Relaxed point defects in Ba2In2O5 (Ima2)

Each is one defect in a periodic cell, named by the atoms that it adds and removes. Nearby atoms may have rearranged, and its site needn't be the most stable one. Unless it was free, the lattice is the bulk crystal's, which may come from another functional.

One O vacancy (Ba20In20O49, charge +2), relaxed in r2SCAN:
89
Lattice="-8.3544 3.0677 8.9738 8.3544 3.0677 8.9738 -8.3544 9.203 -2.9913" pbc="T T T"
O -2.232 3.42 -0.073
O -6.082 9.521 -0.133
Ba -6.534 6.066 0.029
In -8.354 9.221 0.001
O -8.238 7.699 1.53
O -8.487 10.699 1.513
O -0.111 1.764 1.569
O -4.153 8.339 2.172
O -2.223 5.74 2.757
O -6.047 5.812 2.857
Ba -10.185 9.117 3.023
Ba -6.516 9.253 3.026
Ba -1.85 9.33 3.001
Ba -1.92 3.067 3.1
In -0.049 6.255 3.075
In -4.131 6.485 3.114
O 0.134 4.569 4.294
O -0.168 7.681 4.545
O -8.473 10.755 4.488
O -8.232 7.609 4.558
O -4.146 6.957 5.145
O -12.532 11.438 5.173
O 2.285 2.729 5.833
O -6.066 3.4 5.831
O -2.276 3.4 5.841
O -2.287 9.557 5.814
In 0.007 3.058 5.949
Ba -6.498 6.036 5.95
O -10.634 8.868 5.89
O -6.078 9.496 5.892
Ba 1.837 6.243 6.029
In -8.359 9.199 5.979
In 0.005 9.244 5.984
Ba -6.519 12.195 5.961
Ba -1.85 12.16 5.977
In -4.177 2.689 6.131
In 4.177 3.454 6.121
Ba -1.852 6.065 6.067
In -4.162 8.812 6.107
In -12.543 9.578 6.11
O -8.512 4.518 7.437
O 0.14 4.605 7.409
O -0.135 7.732 7.496
O -8.479 10.709 7.47
O 0.137 10.787 7.476
O -8.229 7.736 7.665
O 4.2 3.938 8.149
O -4.148 8.348 8.143
O -12.57 10.057 8.14
O -2.302 5.798 8.807
In -8.393 6.017 8.838
O 2.305 6.48 8.803
O -6.075 11.949 8.814
O -2.268 12 8.798
O -10.626 12.559 8.82
O -6.133 5.868 8.903
In 0.004 6.146 8.946
Ba -10.256 9.175 8.914
Ba -6.457 9.363 8.905
In -8.36 12.259 8.929
Ba -6.5 3.142 8.974
Ba -1.824 3.153 8.959
Ba -1.834 9.305 8.997
In 4.198 5.774 9.13
In -4.191 6.515 9.125
In -12.536 11.897 9.118
In -4.183 12.646 9.115
O 0.133 4.622 10.437
O -8.492 10.642 10.432
O -0.138 7.645 10.47
O -8.214 13.713 10.47
O 4.143 5.294 11.153
O -4.159 6.946 11.161
O -4.168 13.106 11.153
O -6.156 9.412 11.709
O -2.32 9.536 11.834
Ba -6.443 5.98 12.036
Ba -1.827 6.037 11.95
Ba 1.821 6.218 11.958
In -0.005 9.193 11.952
Ba -6.509 12.187 11.969
In -4.214 8.806 12.089
O -0.132 7.683 13.458
O -8.201 13.829 13.453
O -4.217 8.375 14.129
O -2.289 5.812 14.781
O -6.074 11.939 14.764
In 0.011 6.103 14.903
Ba -1.864 9.264 14.912

One Ba vacancy (Ba19In20O50, charge -2), loosely relaxed in r2SCAN:
89
Lattice="-8.3544 3.0677 8.9738 8.3544 3.0677 8.9738 -8.3544 9.203 -2.9913" pbc="T T T"
O -2.31 3.4 -0.163
In -8.259 9.202 -0.078
Ba -6.522 6.026 -0.007
O -6.078 9.581 0.195
O -0.183 1.61 1.544
O -8.225 7.691 1.495
O -8.508 10.708 1.491
O -4.146 8.379 2.217
O -6.059 5.824 2.795
O -2.293 5.812 2.864
Ba -10.183 9.122 2.948
Ba -1.843 3.134 2.991
Ba -6.527 9.296 2.97
Ba -1.79 9.291 2.996
In -4.18 6.534 3.162
O 0.138 4.607 4.469
O -8.233 7.644 4.483
O -0.095 7.611 4.481
O -8.502 10.759 4.477
O -4.187 6.958 5.208
O -12.531 11.523 5.189
O -6.035 3.466 5.616
O -2.31 3.404 5.823
O -10.704 8.941 5.837
O -2.259 9.491 5.801
O 2.275 2.773 5.901
In -0.032 3.059 5.947
In -8.406 9.205 5.946
In 0.106 9.221 5.944
O -6.076 9.5 5.871
Ba -6.537 6.06 6.031
Ba -1.816 6.071 5.972
Ba 1.83 6.161 5.978
Ba -6.529 12.158 5.964
Ba -1.622 12.159 5.958
In 4.207 3.4 6.149
In -4.158 8.838 6.137
In -12.613 9.713 6.132
In -4.229 2.714 6.172
O -8.574 4.647 7.381
O -0.098 7.668 7.45
O 0.111 4.56 7.47
O -8.315 7.71 7.465
O 0.098 10.625 7.541
O -8.494 10.718 7.461
O 4.243 3.803 8.206
O -4.123 8.416 8.185
O -12.554 10.043 8.201
O -2.288 5.819 8.795
O -6.13 6.177 8.776
O 2.298 6.402 8.809
O -6.058 11.913 8.807
O -10.646 12.584 8.822
In -8.328 6.081 8.938
In -0.005 6.125 8.935
Ba -6.543 9.208 8.937
O -2.275 11.948 8.859
In -8.328 12.259 8.941
Ba -1.857 3.156 8.976
Ba -10.193 9.099 8.961
Ba -1.792 9.312 8.956
In 4.196 5.683 9.108
In -4.172 6.527 9.111
In -12.55 11.902 9.132
In -4.172 12.634 9.121
O -8.172 13.78 10.443
O 0.134 4.616 10.451
O -8.278 7.641 10.455
O -0.125 7.637 10.452
O -8.472 10.751 10.455
O 4.167 5.284 11.155
O -4.146 6.906 11.174
O -4.188 13.122 11.164
O -6.057 9.472 11.789
O -2.292 9.521 11.819
Ba -6.543 6.039 11.927
Ba 1.841 6.228 11.934
In -8.358 9.187 11.925
In 0.01 9.203 11.939
Ba -1.794 6.033 12.01
Ba -6.504 12.149 11.96
In -4.167 8.773 12.107
O -0.131 7.687 13.437
O -8.245 13.737 13.362
O -4.178 8.321 14.149
O -2.273 5.777 14.755
O -6.035 11.831 14.783
Ba -1.846 9.31 14.944
In 0.13 6.141 14.966

One In vacancy (Ba20In19O50, charge -3), loosely relaxed in r2SCAN:
89
Lattice="-8.3544 3.0677 8.9738 8.3544 3.0677 8.9738 -8.3544 9.203 -2.9913" pbc="T T T"
O -2.321 3.427 -0.196
O -6.098 9.509 -0.185
In -8.459 9.159 -0.06
Ba -6.536 6.087 -0.033
O -8.55 10.704 1.446
O -0.359 1.497 1.489
O -8.232 7.683 1.485
O -4.178 8.434 2.156
O -6.017 5.832 2.781
O -2.341 5.83 2.775
Ba -10.197 9.035 2.947
Ba -6.548 9.332 2.923
Ba -1.907 3.167 3.003
In -8.268 6.122 2.971
In -0.087 6.122 2.972
In -4.178 6.597 3.161
O -8.564 10.75 4.418
O 0.071 4.617 4.459
O -8.203 7.642 4.455
O -0.152 7.641 4.455
O -4.177 7.002 5.195
O -12.531 11.488 5.202
O -10.663 8.873 5.741
O -6.105 9.499 5.663
O -2.249 9.498 5.659
O -6.036 3.472 5.847
O -2.318 3.469 5.84
In 4.177 3.527 5.85
O 2.243 2.757 5.908
In 0.003 3.068 5.91
In -8.377 9.229 5.912
In 0.021 9.229 5.912
Ba -6.492 12.133 5.875
Ba -1.861 12.132 5.875
Ba -10.088 6.22 5.971
Ba 1.734 6.219 5.97
In -4.177 2.691 6.148
In -4.177 8.91 6.102
In -12.532 9.599 6.099
Ba -6.468 6.11 6.192
Ba -1.886 6.108 6.193
O -8.533 4.543 7.448
O 0.18 4.543 7.447
O -8.302 7.736 7.441
O -0.052 7.736 7.441
O -8.509 10.728 7.418
O 0.154 10.727 7.419
O 4.178 3.837 8.031
O -4.178 8.709 8.106
O -12.531 10.069 8.137
O 2.323 6.496 8.783
O -10.611 12.575 8.786
Ba -10.172 9.154 8.941
O -6.048 11.798 8.915
O -2.31 11.795 8.91
In -8.251 12.227 8.915
Ba -6.545 3.28 8.959
Ba -1.808 3.28 8.959
In 4.178 5.668 8.991
O -6.373 5.929 8.988
O -1.981 5.927 8.981
In -8.46 6.118 8.959
In 0.106 6.117 8.958
Ba -6.467 9.072 9.007
Ba -1.888 9.072 9.006
In -12.532 11.942 9.08
In -4.178 12.552 9.089
O -8.16 13.773 10.421
O 0.359 4.565 10.463
O -8.398 7.647 10.492
O 0.044 7.646 10.491
O -8.477 10.752 10.46
O 4.177 5.162 11.043
O -4.177 13.135 11.125
Ba -6.551 6.04 11.805
Ba -1.803 6.039 11.802
O -6.043 9.376 11.81
O -2.313 9.373 11.803
Ba -6.512 12.105 11.922
Ba -10.163 12.401 11.897
Ba 1.905 6.234 11.977
In -4.177 8.73 12.391
O -4.177 6.648 12.568
O -0.072 7.685 13.432
O -8.146 13.818 13.393
O -4.177 8.727 14.507
O -6.049 11.943 14.72
O -2.244 5.824 14.879
In -0.004 6.136 14.885

One interstitial Ba atom (Ba21In20O50, charge +2), loosely relaxed in r2SCAN:
91
Lattice="-8.3544 3.0677 8.9738 8.3544 3.0677 8.9738 -8.3544 9.203 -2.9913" pbc="T T T"
O -6.077 9.566 -0.2
O -2.262 3.264 -0.085
In -8.296 9.156 -0.039
O -0.039 1.498 1.43
O -8.185 7.661 1.484
O -8.494 10.686 1.476
O -4.192 8.792 2.148
Ba -1.598 2.937 2.76
O -5.941 5.794 2.807
O -2.451 5.804 2.764
In -8.298 6.104 2.949
In -0.095 6.1 2.946
In -4.2 6.931 2.881
Ba -10.152 8.997 2.97
Ba -6.597 9.398 3.007
Ba -1.781 9.387 3.004
Ba -4.155 4.299 4.211
O -0.081 4.583 4.447
O -8.231 7.615 4.471
O -0.152 7.609 4.472
O -8.56 10.739 4.462
O -4.18 6.978 5.012
O -12.545 11.342 5.523
O -6.094 9.495 5.794
O -2.272 9.488 5.799
O 2.227 2.847 5.86
In -0.145 3.059 5.946
O -5.913 3.315 5.89
O -2.468 3.313 5.945
Ba 1.8 6.123 5.949
O -10.663 8.779 5.894
In -8.406 9.187 5.945
In 0.035 9.185 5.945
Ba -6.58 12.162 5.936
Ba -1.796 12.16 5.933
Ba -6.568 6.164 6.016
Ba -1.804 6.183 6.049
In -4.185 8.826 6.062
In 4.165 3.435 6.174
In -12.544 9.423 6.325
In -4.202 2.292 6.507
O -8.427 4.567 7.427
O 0.056 4.577 7.427
O -8.21 7.68 7.457
O -0.154 7.682 7.464
O -8.494 10.679 7.467
O 0.123 10.678 7.469
O -4.186 8.361 8.097
O 4.165 3.853 8.235
O -12.542 9.945 8.372
O -6.057 5.81 8.753
O -2.307 5.827 8.784
O -6.092 12.013 8.827
O -2.279 12.029 8.809
O -10.65 12.627 8.763
In -8.279 6.11 8.901
In -0.074 6.111 8.913
O 2.247 6.348 8.891
Ba -10.153 9.023 8.949
In -8.428 12.226 8.933
Ba -6.543 3.159 9.003
Ba -1.834 3.168 8.995
Ba 1.779 9.026 8.951
Ba -6.528 9.302 8.956
Ba -1.849 9.301 8.953
In -12.541 11.939 9.017
In -4.188 6.533 9.104
In 4.166 5.71 9.185
In -4.188 12.67 9.157
O 0.042 4.57 10.411
O -8.215 7.608 10.444
O -0.149 7.613 10.449
O -8.541 10.724 10.453
O -8.245 13.752 10.45
O -4.194 6.973 11.136
O 4.17 5.423 11.314
O -4.186 12.917 11.255
Ba 1.598 6.029 11.776
O -6.122 9.424 11.847
O -2.263 9.436 11.816
Ba -6.582 12.052 11.933
Ba -6.485 6.086 12.016
Ba -1.891 6.078 12.003
In -4.188 8.823 12.115
O 0.013 7.654 13.425
O -8.162 13.801 13.434
O -4.184 8.34 14.15
O -2.257 5.897 14.843
In 0.112 6.12 14.917
Ba -1.821 9.189 14.934
O -6.069 11.847 14.863

One interstitial In atom (Ba20In21O50, charge +3), loosely relaxed in r2SCAN:
91
Lattice="-8.3544 3.0677 8.9738 8.3544 3.0677 8.9738 -8.3544 9.203 -2.9913" pbc="T T T"
O -4.179 6.622 -0.466
O -2.764 3.706 -0.176
O -6.071 9.328 -0.161
In -8.448 9.223 -0.019
In -4.2 4.835 0.977
O -0.139 1.595 1.497
O -8.326 7.715 1.526
O -8.504 10.723 1.496
O -2.704 5.59 2.34
O -4.165 8.577 2.336
O -5.638 5.611 2.356
Ba -1.784 3.151 3.029
Ba -6.605 9.315 2.954
Ba -10.234 9.198 3.05
In -4.153 6.737 3.245
O 0.086 4.651 4.464
O -8.202 7.601 4.48
O -0.142 7.605 4.476
O -8.455 10.762 4.481
O -4.158 6.884 5.253
O -12.511 11.341 5.282
O 2.267 2.737 5.725
O -6.057 9.454 5.787
O -2.28 9.478 5.785
O -6.077 3.393 5.948
O -2.252 3.398 5.949
In -8.283 9.173 5.937
In -0.061 9.182 5.934
In 0.027 3.099 5.969
In 4.186 3.339 6.01
Ba -6.529 6.03 6.039
Ba -10.195 6.273 6.048
Ba 1.851 6.287 6.012
O -10.587 8.946 5.958
Ba -6.57 12.091 5.976
Ba -1.778 12.124 5.975
Ba -1.799 6.032 6.067
In -4.164 8.809 6.107
In -4.163 2.736 6.242
In -12.516 9.511 6.318
O -8.322 10.73 7.448
O -0.02 10.748 7.441
O -8.57 4.63 7.5
O 0.262 4.629 7.492
O -8.154 7.676 7.501
O -0.172 7.693 7.493
O 4.179 3.537 8.104
O -4.166 8.299 8.133
O -6.01 5.725 8.844
O -6.021 11.989 8.811
O -2.315 11.998 8.795
O -10.624 12.399 8.801
In 4.113 5.336 8.936
O -2.266 5.756 8.86
O 2.558 6.704 8.92
Ba -9.905 9.238 8.876
Ba 1.551 9.274 8.876
Ba -6.519 3.083 8.98
Ba -1.8 3.11 8.981
In -8.156 6.134 8.977
In -0.055 6.152 8.98
Ba -6.397 9.336 8.985
Ba -1.935 9.332 8.981
In -8.251 12.281 8.957
In -4.145 6.484 9.149
In -4.168 12.766 9.111
In -12.522 11.743 9.213
O 0.173 4.651 10.476
O -8.157 7.657 10.468
O -0.177 7.67 10.477
O -8.375 10.772 10.497
O -8.19 13.786 10.472
O 4.191 5.394 11.036
O -4.167 13.24 11.126
O -4.168 6.939 11.194
O -2.355 9.597 11.848
In -8.125 9.21 11.937
In -0.223 9.212 11.942
O -5.988 9.594 11.866
Ba -10.087 12.394 11.929
Ba -6.499 5.945 11.974
Ba -1.825 5.95 11.954
Ba 1.808 6.214 12.011
Ba -6.457 12.263 12.019
In -4.168 8.755 12.205
O -0.063 7.715 13.44
O -8.231 13.834 13.453
O -4.172 8.364 14.255
O -2.245 5.819 14.705
In -0.004 6.168 14.943
O -6.098 12.03 14.933

One interstitial In atom (Ba20In21O50, charge +1), loosely relaxed in r2SCAN:
91
Lattice="-8.3544 3.0677 8.9738 8.3544 3.0677 8.9738 -8.3544 9.203 -2.9913" pbc="T T T"
O -6.06 9.543 -0.221
O -2.271 3.313 -0.071
In -8.295 9.187 -0.032
O -0.06 1.544 1.466
O -8.148 7.655 1.486
O -8.415 10.683 1.485
O -4.19 8.566 2.145
O -2.247 5.883 2.772
Ba -1.664 3.087 2.917
O -5.94 5.69 2.912
In -4.102 6.744 3.02
Ba -10.12 9.068 2.975
Ba -6.531 9.34 3.026
Ba -1.814 9.345 3.006
In -4.487 4.241 4.144
O 0.103 4.606 4.456
O -8.198 7.618 4.478
O -0.147 7.645 4.474
O -8.481 10.738 4.481
O -4.185 7.082 5.092
O -12.567 11.37 5.312
O -5.962 3.316 5.707
O -10.644 8.83 5.843
O -2.276 9.59 5.805
O 2.288 2.784 5.873
O -2.244 3.249 5.903
Ba -1.856 6.025 5.924
In -0.014 9.205 5.945
O -6.086 9.543 5.855
In -0.008 3.05 5.953
Ba -6.54 6.142 6.016
Ba 1.802 6.191 5.977
In -8.37 9.194 5.954
Ba -6.565 12.196 5.964
Ba -1.799 12.224 5.97
In -4.167 8.895 6.119
In 4.176 3.483 6.197
In -12.54 9.485 6.2
In -4.112 2.463 6.285
O -8.43 4.586 7.437
O 0.11 4.578 7.437
O -0.186 7.692 7.449
O -8.224 7.69 7.468
O -8.5 10.688 7.472
O 0.116 10.701 7.476
O 4.171 3.915 8.249
O -4.177 8.43 8.156
O -12.537 9.942 8.253
O -2.349 5.783 8.714
O -6.05 5.81 8.759
O -6.103 12.095 8.8
O -2.281 12.052 8.828
O -10.678 12.61 8.773
In -8.29 6.13 8.933
In -0.136 6.121 8.881
O 2.228 6.366 8.906
Ba 1.791 9.035 8.932
In -8.454 12.239 8.928
Ba -1.842 3.127 8.955
Ba -6.532 3.157 8.99
Ba -10.156 9.057 8.968
Ba -6.523 9.348 8.96
Ba -1.842 9.341 8.966
In -12.547 11.874 9.044
In -4.189 6.564 9.088
In 4.159 5.77 9.216
In -4.186 12.719 9.181
O -0.042 4.57 10.388
O -8.16 7.637 10.446
O -0.202 7.617 10.431
O -8.488 10.764 10.448
O -8.311 13.758 10.449
O -4.188 7.022 11.123
O 4.127 5.479 11.347
O -4.165 12.915 11.267
Ba 1.531 6 11.747
O -6.077 9.534 11.819
O -2.26 9.499 11.823
In -8.353 9.207 11.921
In 0.023 9.168 11.927
Ba -6.572 12.158 11.947
Ba -6.474 6.06 11.987
Ba -1.934 6.059 12.002
In -4.177 8.863 12.116
O -0.083 7.661 13.421
O -8.177 13.839 13.439
O -4.183 8.375 14.153
O -2.28 5.877 14.84
In 0.03 6.136 14.91
Ba -1.82 9.249 14.949
O -6.092 11.901 14.883

O in place of one Ba atom (Ba19In20O51, charge -2), loosely relaxed in r2SCAN:
90
Lattice="-8.3544 3.0677 8.9738 8.3544 3.0677 8.9738 -8.3544 9.203 -2.9913" pbc="T T T"
O -2.289 3.427 -0.196
Ba -6.496 5.983 0.008
In -8.257 9.1 0.022
O -6.108 9.539 0.259
O -8.191 7.629 1.536
O -8.51 10.685 1.527
O -0.582 1.48 1.745
O -4.141 8.38 2.231
O -6.041 5.793 2.832
O -2.275 5.842 2.866
Ba -10.213 9.101 2.946
Ba -6.522 9.29 3.015
Ba -1.772 9.254 2.985
Ba -1.914 3.226 3.09
In -4.171 6.54 3.172
O 0.145 4.6 4.459
O -0.058 7.601 4.462
O -8.265 7.65 4.466
O -8.512 10.776 4.479
O -4.17 6.976 5.216
O -12.567 11.589 5.215
O -6.051 3.47 5.593
O -2.324 3.436 5.844
O -10.73 8.982 5.797
O -2.227 9.466 5.777
O 2.276 2.759 5.927
In -0.021 3.057 5.947
Ba -6.548 6.073 5.937
In -8.442 9.234 5.919
In 0.15 9.217 5.937
O -6.063 9.519 5.858
Ba -1.567 12.122 5.91
Ba -1.787 6.103 5.961
Ba 1.852 6.154 5.963
Ba -6.521 12.179 5.96
In 4.213 3.373 6.143
In -4.144 8.863 6.139
In -12.63 9.76 6.125
In -4.246 2.737 6.189
O -8.646 4.695 7.29
O -0.048 7.657 7.438
O -8.358 7.777 7.42
O -8.504 10.737 7.447
O 0.124 4.566 7.454
O 0.113 10.599 7.563
O 4.281 3.777 8.201
O -4.084 8.512 8.195
O -12.567 10.058 8.199
O -6.087 6.359 8.537
O -2.274 5.858 8.766
In -8.307 6.164 8.805
O 2.337 6.364 8.799
O -6.065 11.933 8.807
O -10.662 12.576 8.813
In 0.023 6.115 8.925
Ba -6.533 9.222 8.894
In -8.335 12.257 8.93
Ba -1.855 3.186 8.965
In -4.159 6.575 9.046
Ba -10.213 9.127 8.955
Ba -1.766 9.245 8.969
O -2.299 11.832 8.99
In 4.242 5.655 9.107
In -12.568 11.91 9.148
In -4.162 12.603 9.134
O -7.624 4.512 9.956
O 0.123 4.611 10.44
O -8.286 7.569 10.448
O -0.091 7.606 10.446
O -8.47 10.721 10.429
O -8.178 13.764 10.434
O -4.175 6.87 11.13
O 4.201 5.246 11.15
O -4.201 13.153 11.171
O -6.057 9.458 11.751
O -2.299 9.483 11.815
Ba -6.555 6.004 11.921
Ba 1.848 6.192 11.92
In -8.325 9.168 11.9
In 0.003 9.165 11.943
Ba -6.51 12.139 11.936
Ba -1.809 6.024 11.977
In -4.177 8.735 12.066
O -0.156 7.659 13.402
O -8.21 13.741 13.354
O -4.184 8.272 14.106
O -2.282 5.723 14.733
O -6.019 11.825 14.764
In 0.127 6.146 14.947
Ba -1.889 9.344 14.886

O in place of one Ba atom (Ba19In20O51, charge -1, atomic moments summing to 0.9 μB), loosely relaxed in r2SCAN:
90
Lattice="-8.3544 3.0677 8.9738 8.3544 3.0677 8.9738 -8.3544 9.203 -2.9913" pbc="T T T"
O -2.257 3.408 -0.158
Ba -6.49 5.963 0.02
In -8.274 9.032 0.059
O -6.139 9.563 0.178
O -8.54 10.698 1.455
O -8.181 7.614 1.571
O -0.419 1.438 1.678
O -4.166 8.374 2.2
O -6.043 5.772 2.849
O -2.275 5.846 2.849
Ba -10.225 9.092 2.962
Ba -1.786 9.248 2.98
Ba -6.515 9.292 3.017
Ba -1.905 3.232 3.058
In -4.175 6.538 3.158
O -8.524 10.769 4.437
O 0.144 4.602 4.454
O -8.255 7.645 4.48
O -0.063 7.606 4.468
O -4.174 6.986 5.198
O -12.56 11.575 5.199
O -6.054 3.454 5.608
O -2.328 3.442 5.807
O -10.734 8.963 5.79
O -6.07 9.539 5.842
O -2.237 9.452 5.778
O 2.273 2.761 5.865
In -0.049 3.065 5.934
Ba -6.525 6.064 5.943
In 0.165 9.21 5.947
In -8.441 9.251 5.906
Ba -1.649 12.053 5.911
Ba -1.791 6.109 5.966
Ba 1.849 6.149 5.975
Ba -6.531 12.199 5.958
In 4.207 3.379 6.137
In -4.159 8.864 6.135
In -12.633 9.755 6.118
In -4.237 2.724 6.176
O -8.577 4.666 7.392
O -8.359 7.811 7.41
O -8.514 10.755 7.432
O 0.112 4.56 7.458
O -0.049 7.656 7.458
O 0.111 10.588 7.569
O 4.263 3.793 8.192
O -4.095 8.509 8.191
O -12.577 10.062 8.188
O -6.11 6.362 8.575
O -2.287 5.873 8.769
In -8.302 6.268 8.797
O 2.338 6.365 8.812
O -6.058 11.951 8.797
O -10.68 12.582 8.81
In 0.012 6.113 8.936
Ba -6.523 9.264 8.896
O -2.271 11.853 8.921
In -8.343 12.265 8.931
Ba -1.874 3.204 8.967
Ba -10.229 9.161 8.954
Ba -1.768 9.225 8.98
In 4.246 5.663 9.109
In -4.173 6.584 9.066
In -12.593 11.921 9.122
In -4.147 12.606 9.127
O -7.632 4.434 9.802
O 0.113 4.618 10.448
O -8.47 10.719 10.422
O -8.183 13.758 10.443
O -8.27 7.556 10.47
O -0.097 7.595 10.482
O 4.217 5.251 11.149
O -4.167 6.881 11.146
O -4.192 13.137 11.161
O -6.059 9.459 11.752
O -2.286 9.486 11.832
Ba 1.857 6.176 11.931
In -8.327 9.181 11.908
Ba -6.505 12.142 11.946
Ba -6.522 6.039 11.97
Ba -1.811 6.023 12.007
In 0.011 9.149 11.972
In -4.172 8.753 12.073
O -8.224 13.741 13.375
O -0.164 7.673 13.483
O -4.172 8.284 14.112
O -2.27 5.736 14.797
O -6.021 11.816 14.764
Ba -1.879 9.343 14.909
In 0.147 6.117 14.966

O in place of one Ba atom (Ba19In20O51, charge +1, atomic moments summing to 0.9 μB), loosely relaxed in r2SCAN:
90
Lattice="-8.3544 3.0677 8.9738 8.3544 3.0677 8.9738 -8.3544 9.203 -2.9913" pbc="T T T"
O -2.32 3.436 -0.142
Ba -6.511 5.993 0.023
In -8.201 9.117 -0.025
O -6.106 9.546 0.277
O -8.277 7.644 1.503
O -4.146 8.353 2.226
O -6.106 5.821 2.847
O -2.279 5.821 2.841
Ba -1.882 3.202 3.044
Ba -10.205 9.145 2.958
Ba -1.796 9.237 3.008
Ba -6.517 9.262 3.006
In -4.191 6.497 3.139
O -0.175 1.526 4.349
O -8.52 10.745 4.435
O 0.124 4.61 4.484
O -8.296 7.636 4.468
O -0.086 7.602 4.498
O -4.2 6.915 5.185
O -12.524 11.504 5.152
O -6.081 3.449 5.628
O -2.316 3.395 5.773
O -6.087 9.508 5.83
O 2.261 2.753 5.919
In -0.05 3.055 5.944
Ba -6.575 6.041 5.922
O -10.691 8.966 5.893
In -8.408 9.221 5.935
O -2.286 9.469 5.897
Ba -1.645 12.104 5.909
Ba -1.818 6.07 5.971
Ba 1.839 6.145 5.99
In 0.147 9.196 5.952
Ba -6.523 12.17 5.957
In -4.246 2.714 6.149
In -4.196 8.787 6.104
In -12.632 9.727 6.14
In 4.205 3.366 6.161
O -8.65 4.709 7.343
O -8.187 7.751 7.444
O 0.109 4.545 7.487
O -0.117 7.678 7.49
O 0.121 10.623 7.542
O -8.468 10.729 7.462
O -4.273 8.215 8.139
O 4.255 3.835 8.202
O -12.585 10.059 8.203
O -2.178 12.087 8.685
O -2.269 5.742 8.772
In -8.539 6.228 8.816
O 2.274 6.399 8.815
O -6.016 11.935 8.787
O -10.644 12.537 8.838
O -6.17 5.717 8.895
In -0.008 6.101 8.944
Ba -1.851 9.316 8.901
In -8.325 12.265 8.946
Ba -1.86 3.117 8.989
Ba -10.233 9.201 8.962
Ba -6.539 9.318 8.955
In 4.172 5.693 9.118
In -12.572 11.908 9.15
In -4.125 12.676 9.074
In -4.114 6.447 9.157
O -6.461 4.459 9.612
O -7.806 4.586 10.162
O -0.191 7.622 10.45
O -8.453 10.731 10.446
O 0.12 4.625 10.481
O -8.266 7.533 10.462
O -8.183 13.763 10.469
O -4.171 13.13 11.114
O 4.178 5.349 11.164
O -4.164 6.882 11.153
O -6.085 9.443 11.761
O -2.33 9.545 11.783
Ba 1.829 6.218 11.949
In -8.351 9.173 11.92
In -0.054 9.185 11.923
Ba -1.821 5.985 12.048
Ba -6.48 12.147 11.969
Ba -6.481 6.067 12.087
In -4.188 8.773 12.07
O -0.183 7.69 13.438
O -8.241 13.739 13.389
O -4.196 8.241 14.083
O -2.266 5.733 14.816
O -6.036 11.807 14.789
Ba -1.933 9.349 14.877
In 0.111 6.137 14.986

O in place of one In atom (Ba20In19O51, charge +1), loosely relaxed in r2SCAN:
90
Lattice="-8.3544 3.0677 8.9738 8.3544 3.0677 8.9738 -8.3544 9.203 -2.9913" pbc="T T T"
O -2.31 3.446 -0.217
O -6.096 9.5 -0.187
In -8.403 9.2 -0.057
Ba -6.526 6.12 -0.026
O -0.114 1.568 1.444
O -8.259 7.698 1.482
O -8.503 10.716 1.46
O -4.169 8.423 2.135
O -6.065 5.809 2.773
O -2.288 5.81 2.779
Ba -6.523 9.349 2.94
Ba -1.816 9.349 2.943
Ba -1.871 3.157 3
In -4.176 6.55 3.039
Ba -10.188 9.085 2.993
O 0.058 4.634 4.461
O -8.178 7.651 4.455
O -0.164 7.652 4.456
O -8.51 10.759 4.466
O -4.175 7.011 5.062
O -12.522 11.329 5.143
O -6.037 3.403 5.806
O -2.292 3.391 5.789
O -6.059 9.54 5.767
O -2.281 9.54 5.764
O 2.203 2.873 5.947
In 4.182 3.593 5.899
Ba -6.457 6.065 5.941
Ba -1.889 6.062 5.931
O -10.588 8.887 5.859
Ba -6.495 12.171 5.897
Ba -1.838 12.175 5.894
In -0.032 3.085 5.952
Ba -10.073 6.228 5.968
Ba 1.732 6.228 5.968
In -8.304 9.19 5.95
In -0.036 9.192 5.952
Ba -10.178 12.269 5.996
In -4.165 2.654 6.127
In -4.169 8.823 6.073
In -12.526 9.485 6.131
O -8.283 4.618 7.518
O -0.068 4.621 7.516
O -8.096 7.661 7.486
O -0.244 7.66 7.488
O -8.466 10.701 7.451
O 0.12 10.702 7.455
O 4.186 3.861 8.061
O -4.16 8.328 8.08
O -12.526 10.069 8.141
O -3.324 5.552 8.6
O 2.332 6.522 8.764
O -6.053 11.916 8.773
O -2.286 11.932 8.771
O -10.599 12.573 8.777
In 0.235 6.158 8.949
In -8.283 12.264 8.918
Ba -6.508 3.075 8.988
In 4.187 5.695 9.003
O -5.52 5.862 8.973
In -8.559 6.159 8.951
Ba -10.172 9.184 8.951
Ba -6.442 9.245 9.001
Ba -1.892 9.274 8.992
O -4.253 6.352 9.128
In -12.523 11.949 9.073
In -4.173 12.651 9.064
O 0.133 4.636 10.418
O -8.202 7.626 10.435
O -0.173 7.617 10.432
O -8.187 13.785 10.438
O -8.44 10.766 10.456
O 4.182 5.282 11.061
O -4.172 13.096 11.104
O -6.035 9.424 11.829
O -2.309 9.429 11.821
In -8.368 9.201 11.911
In 0.018 9.198 11.912
Ba -6.541 6.042 11.996
Ba -1.792 6.038 12.029
Ba 1.886 6.226 11.98
Ba -6.506 12.149 11.965
In -4.17 8.773 12.414
O -4.168 6.688 12.623
O -0.042 7.7 13.439
O -8.182 13.825 13.441
O -4.171 8.795 14.534
O -6.11 11.955 14.836
O -2.19 5.94 14.91
In 0.054 6.152 14.934
